Relaxed structures from a DFT study of an O vacancy in a stack of monoclinic ZrO2(010) between TiN(001) electrodes with 5.5 more O per nm²

They can include metastable forms and reference structures, such as a clean host or a free molecule. Learned potentials proposed many of the starting structures, and made any amorphous part.

A periodic cell (N60O123Ti60Zr56, net moment 1 μB), relaxed in HSE06:
299
Lattice="10.6607 0 0 3.6445 10.1684 0 0.5174 -0.2549 30.6042" pbc="T T T"
Ti 4.99 3.646 0.004
Ti 11.802 4.277 0
Ti 7.454 5.144 0.01
Ti 3.373 6.161 0.018
Ti 8.313 9.206 0.03
N 11.2 2.267 0.115
Ti 9.879 6.642 0.087
Ti 5.835 7.676 0.054
N 6.176 9.821 0.142
N 8.932 0.404 0.209
N 4.859 1.295 0.169
N 7.232 3.022 0.184
N 3.074 3.908 0.224
N 9.578 4.662 0.215
N 5.408 5.623 0.215
N 11.965 6.398 0.154
N 7.858 7.226 0.249
N 3.683 8.152 0.212
N 10.23 8.92 0.238
N 11.665 4.283 2.149
N 0.376 0.073 2.216
Ti 8.967 0.506 2.213
N 6.885 0.916 2.196
Ti 4.822 1.336 2.197
N 2.745 1.748 2.188
Ti 11.303 2.134 2.154
N 9.262 2.585 2.207
Ti 7.227 2.993 2.244
N 5.123 3.465 2.174
Ti 3.028 3.785 2.249
N 7.507 5.134 2.223
N 3.371 6.032 2.183
N 9.913 6.8 2.212
N 5.764 7.715 2.203
Ti 3.694 8.223 2.236
N 12.289 8.529 2.191
N 8.157 9.374 2.17
Ti 6.085 9.898 2.2
Ti 9.607 4.637 2.281
Ti 5.404 5.575 2.301
Ti 11.983 6.412 2.28
Ti 7.854 7.249 2.312
Ti 10.231 8.984 2.294
N 8.951 0.491 4.342
N 4.809 1.333 4.323
Ti 2.742 1.738 4.332
N 11.348 2.172 4.308
Ti 9.278 2.578 4.345
N 7.199 3.031 4.325
Ti 5.114 3.462 4.318
N 3.067 3.869 4.328
Ti 11.683 4.259 4.284
N 9.589 4.701 4.339
Ti 7.495 5.146 4.33
Ti 3.393 6.006 4.295
N 11.969 6.403 4.336
Ti 9.892 6.83 4.332
Ti 5.768 7.708 4.314
N 3.688 8.127 4.346
Ti 12.271 8.557 4.345
Ti 8.163 9.378 4.287
N 6.07 9.816 4.33
Ti 0.334 0.087 4.373
Ti 6.9 0.907 4.352
N 5.447 5.587 4.351
N 7.83 7.262 4.37
N 10.214 8.953 4.356
Ti 8.926 0.545 6.435
Ti 4.803 1.292 6.448
N 2.752 1.749 6.416
Ti 11.332 2.202 6.445
Ti 7.241 3.026 6.392
N 5.144 3.467 6.437
Ti 3.033 3.871 6.416
Ti 9.624 4.668 6.39
Ti 5.412 5.628 6.399
Ti 12.008 6.372 6.389
Ti 7.817 7.304 6.421
Ti 3.693 8.101 6.431
Ti 10.168 8.963 6.422
N 0.323 0.082 6.487
N 6.875 0.923 6.493
N 9.275 2.596 6.479
N 11.669 4.285 6.485
N 7.523 5.139 6.454
N 3.375 6.006 6.476
N 9.908 6.808 6.474
N 5.742 7.718 6.5
N 12.281 8.546 6.494
N 8.13 9.389 6.455
Ti 6.093 9.812 6.492
N 4.852 1.473 8.39
N 11.369 2.164 8.441
N 3.127 3.827 8.401
N 9.591 4.677 8.441
N 5.458 5.582 8.417
N 11.971 6.445 8.409
N 5.89 9.872 8.425
N 7.212 3.033 8.494
N 7.888 7.244 8.504
N 10.198 8.907 8.458
N 8.903 0.566 8.568
Ti 5.128 3.501 8.556
Ti 9.974 6.632 8.635
N 3.657 8.094 8.556
Ti 0.287 0.203 8.699
Ti 6.913 1.035 8.665
Ti 7.466 5.142 8.697
Ti 12.256 8.464 8.665
Ti 5.651 7.723 8.774
Ti 11.766 4.205 8.927
Ti 3.339 5.969 8.898
Ti 2.934 1.555 9.032
Ti 9.315 2.707 9.022
Ti 8.371 9.061 9.063
O 3.793 0.273 10.213
O 2.113 5.073 10.307
O 5.085 3.419 10.526
O 10.655 3.541 10.455
O 7.509 5.059 10.506
O 10.18 6.225 10.514
O 6.063 8.084 10.49
O 12.008 8.604 10.547
O 10.693 0.56 10.602
O 6.779 0.844 10.577
O 2.461 2.378 10.645
O 4.287 6.131 10.591
O 8.976 8.552 10.775
O 8.531 2.536 10.931
Zr 8.759 0.305 11.471
Zr 3.554 4.448 11.567
Zr 9.147 4.641 11.553
Zr 6.41 2.524 11.846
Zr 11.532 2.15 11.935
Zr 10.607 7.588 11.971
Zr 7.904 9.782 11.971
Zr 5.235 7.232 12.124
O 4.863 1.314 12.783
O 9.104 6.287 12.832
O 10.018 1.122 12.948
O 3.675 6.083 12.94
O 2.28 3.578 13.044
O 12.052 8.875 13.037
O 7.458 1.128 13.144
O 10.348 3.635 13.101
O 4.999 3.699 13.127
O 7.667 3.713 13.095
O 6.758 8.62 13.145
O 2.121 0.988 13.163
O 4.174 8.583 13.173
O 9.415 8.821 13.242
O 11.656 6.333 13.315
O 6.392 6.188 13.396
Zr 3.581 2.3 14.137
Zr 13.311 7.41 14.091
Zr 8.921 2.346 14.168
Zr 8.041 7.305 14.217
Zr 6.224 4.558 14.622
Zr 11.578 4.642 14.575
Zr 5.36 9.636 14.585
Zr 10.757 9.715 14.629
O 3.454 0.579 15.28
O 8.734 0.659 15.386
O 2.533 5.722 15.363
O 7.899 5.668 15.403
O 2.13 3.216 15.678
O 4.776 3.213 15.665
O 7.455 3.192 15.729
O 10.138 3.255 15.668
O 3.901 8.317 15.687
O 6.569 8.303 15.738
O 9.256 8.294 15.719
O 11.91 8.334 15.698
O 0.778 0.633 15.989
O 6.081 0.638 16.005
O 5.243 5.686 16.048
O 10.575 5.711 16.025
Zr 3.543 4.621 16.747
Zr 8.904 4.597 16.801
Zr 8.032 9.688 16.761
Zr 13.377 9.699 16.764
Zr 6.177 2.315 17.221
Zr 11.524 2.321 17.198
Zr 5.316 7.398 17.216
Zr 10.658 7.405 17.213
O 4.466 1.234 17.921
O 9.82 1.248 17.931
O 3.613 6.319 17.933
O 8.965 6.316 17.951
O 2.293 3.699 18.248
O 12.11 8.782 18.25
O 4.962 3.696 18.334
O 7.631 3.698 18.282
O 10.301 3.697 18.349
O 4.113 8.792 18.336
O 6.78 8.783 18.269
O 9.443 8.791 18.342
O 1.809 1.233 18.651
O 7.136 1.236 18.665
O 6.283 6.324 18.68
O 11.608 6.323 18.685
Zr 3.509 2.316 19.371
Zr 8.851 2.311 19.385
Zr 7.996 7.407 19.38
Zr 13.327 7.403 19.375
Zr 6.219 4.608 19.824
Zr 11.557 4.611 19.834
Zr 5.378 9.694 19.827
Zr 10.701 9.694 19.826
O 3.449 0.6 20.53
O 8.777 0.597 20.527
O 2.615 5.682 20.532
O 7.946 5.681 20.546
O 2.103 3.222 20.936
O 4.77 3.222 20.877
O 10.087 3.23 20.914
O 3.934 8.303 20.874
O 6.594 8.308 20.946
O 9.26 8.298 20.881
O 11.922 8.304 20.929
O 7.432 3.229 20.956
O 0.77 0.614 21.266
O 6.107 0.598 21.281
O 5.287 5.678 21.298
O 10.611 5.664 21.32
Zr 3.562 4.61 21.995
Zr 8.868 4.618 22.002
Zr 8.03 9.686 21.996
Zr 13.379 9.688 21.976
Zr 6.153 2.337 22.424
Zr 11.493 2.331 22.445
Zr 10.657 7.412 22.419
Zr 5.334 7.4 22.451
O 4.472 1.228 23.154
O 9.785 1.224 23.157
O 3.618 6.324 23.153
O 8.948 6.318 23.164
O 2.299 3.72 23.476
O 7.629 3.703 23.52
O 4.095 8.785 23.531
O 6.765 8.769 23.493
O 9.43 8.78 23.527
O 12.095 8.801 23.461
O 4.967 3.699 23.562
O 10.3 3.645 23.716
O 1.819 1.231 23.805
O 7.143 1.255 23.858
O 6.268 6.301 23.919
O 11.644 6.343 23.876
Zr 3.496 2.319 24.584
Zr 8.807 2.289 24.594
Zr 7.964 7.368 24.608
Zr 13.32 7.411 24.591
Zr 10.674 9.696 24.98
Zr 5.306 9.755 25.045
Zr 6.254 4.591 25.115
Zr 11.62 4.691 25.072
O 3.298 0.657 25.773
O 7.89 5.735 25.834
O 8.629 0.699 25.864
O 2.628 5.722 25.875
O 2.076 3.207 26.137
O 4.785 3.163 26.096
O 9.222 8.282 26.077
O 3.842 8.358 26.057
O 11.885 8.389 26.091
O 6.495 8.376 26.209
O 5.874 0.553 26.317
O 11.222 0.75 26.312
O 7.541 3.247 26.3
O 10.549 5.748 26.422
O 5.198 5.631 26.475
Zr 7.939 9.656 27.197
Zr 3.595 4.464 27.31
Zr 9.01 4.692 27.319
Zr 13.31 9.698 27.265
Zr 6.18 2.122 27.577
Zr 5.113 7.355 27.559
Zr 10.595 7.65 27.63
Zr 11.708 2.186 27.749
O 4.457 1.105 28.393
O 10.073 3.289 28.398
O 4.183 8.942 28.476
O 12.245 8.413 28.639
O 2.115 0.763 28.742
O 7.422 1.013 28.706
O 10.237 0.982 28.728
O 5.283 3.512 28.718
O 2.127 3.772 28.661
O 3.907 6.003 28.68
O 9.143 8.766 28.658
O 7.796 4.823 28.834
O 10.163 6.179 28.83
O 6.539 7.574 28.838
Ti 0.701 -0.125 30.005
Ti 3.432 1.155 30.115
Ti 9.818 2.458 30.223
Ti 7.396 0.804 30.501
Ti 12.662 8.279 30.601
